Relaxed crystal structures

La2Pt3Ge (Pmm2), relaxed in r2SCAN+rVV10:
{"group": "Pmm2", "cell": {"a": 3.915, "b": 4.369, "c": 7.828}, "sites": [["La", "1a", 0, 0, 0], ["La", "1b", 0, 0.5, 0.4766], ["Pt", "1c", 0.5, 0, 0.3286], ["Pt", "1c", 0.5, 0, 0.6706], ["Pt", "1d", 0.5, 0.5, 0.1255], ["Ge", "1d", 0.5, 0.5, 0.8103]]}

Sc2TiPt3 (Immm), relaxed in r2SCAN+rVV10:
{"group": "Immm", "cell": {"a": 3.272, "b": 4.307, "c": 14.788}, "sites": [["Sc", "4i", 0, 0, 0.324], ["Ti", "2b", 0, 0.5, 0.5], ["Pt", "2d", 0.5, 0, 0.5], ["Pt", "4i", 0, 0, 0.1368]]}

Sc2TiPt3 (P4/mmm), relaxed in r2SCAN+rVV10:
{"group": "P4/mmm", "cell": {"a": 3.197, "c": 9.965}, "sites": [["Ti", "1a", 0, 0, 0], ["Sc", "2g", 0, 0, 0.3299], ["Pt", "2h", 0.5, 0.5, 0.1467], ["Pt", "1d", 0.5, 0.5, 0.5]]}

Pt4Sn5 (P63/mmc), relaxed in r2SCAN+rVV10:
{"group": "P6_3/mmc", "cell": {"a": 4.24, "c": 24.045}, "sites": [["Pt", "4f", "1/3", "2/3", 0.5798], ["Pt", "4f", "1/3", "2/3", 0.694], ["Sn", "2c", "1/3", "2/3", 0.25], ["Sn", "4e", 0, 0, 0.1409], ["Sn", "4f", "1/3", "2/3", 0.0386]]}

La3Pt2Cu (Pnma), relaxed in r2SCAN+rVV10:
{"group": "Pnma", "cell": {"a": 12.209, "b": 4.125, "c": 12.008}, "sites": [["La", "4c", 0.0588, 0.25, 0.1301], ["La", "4c", 0.21, 0.25, 0.8201], ["La", "4c", 0.3763, 0.25, 0.0697], ["Pt", "4c", 0.3185, 0.25, 0.4936], ["Pt", "4c", 0.4894, 0.25, 0.8105], ["Cu", "4c", 0.1246, 0.25, 0.3815]]}

La3Pt2Cu (Cmcm), relaxed in r2SCAN+rVV10:
{"group": "Cmcm", "cell": {"a": 4.001, "b": 10.969, "c": 13.644}, "sites": [["La", "4c", 0, 0.142, 0.25], ["La", "8f", 0, 0.1332, 0.5785], ["Cu", "4c", 0, 0.4308, 0.25], ["Pt", "8f", 0, 0.4113, 0.5881]]}

La2Pt3Si (Pmm2), relaxed in r2SCAN+rVV10:
{"group": "Pmm2", "cell": {"a": 3.999, "b": 4.264, "c": 7.771}, "sites": [["La", "1a", 0, 0, 0], ["La", "1b", 0, 0.5, 0.4808], ["Pt", "1c", 0.5, 0, 0.3318], ["Pt", "1c", 0.5, 0, 0.6784], ["Pt", "1d", 0.5, 0.5, 0.1168], ["Si", "1d", 0.5, 0.5, 0.8118]]}
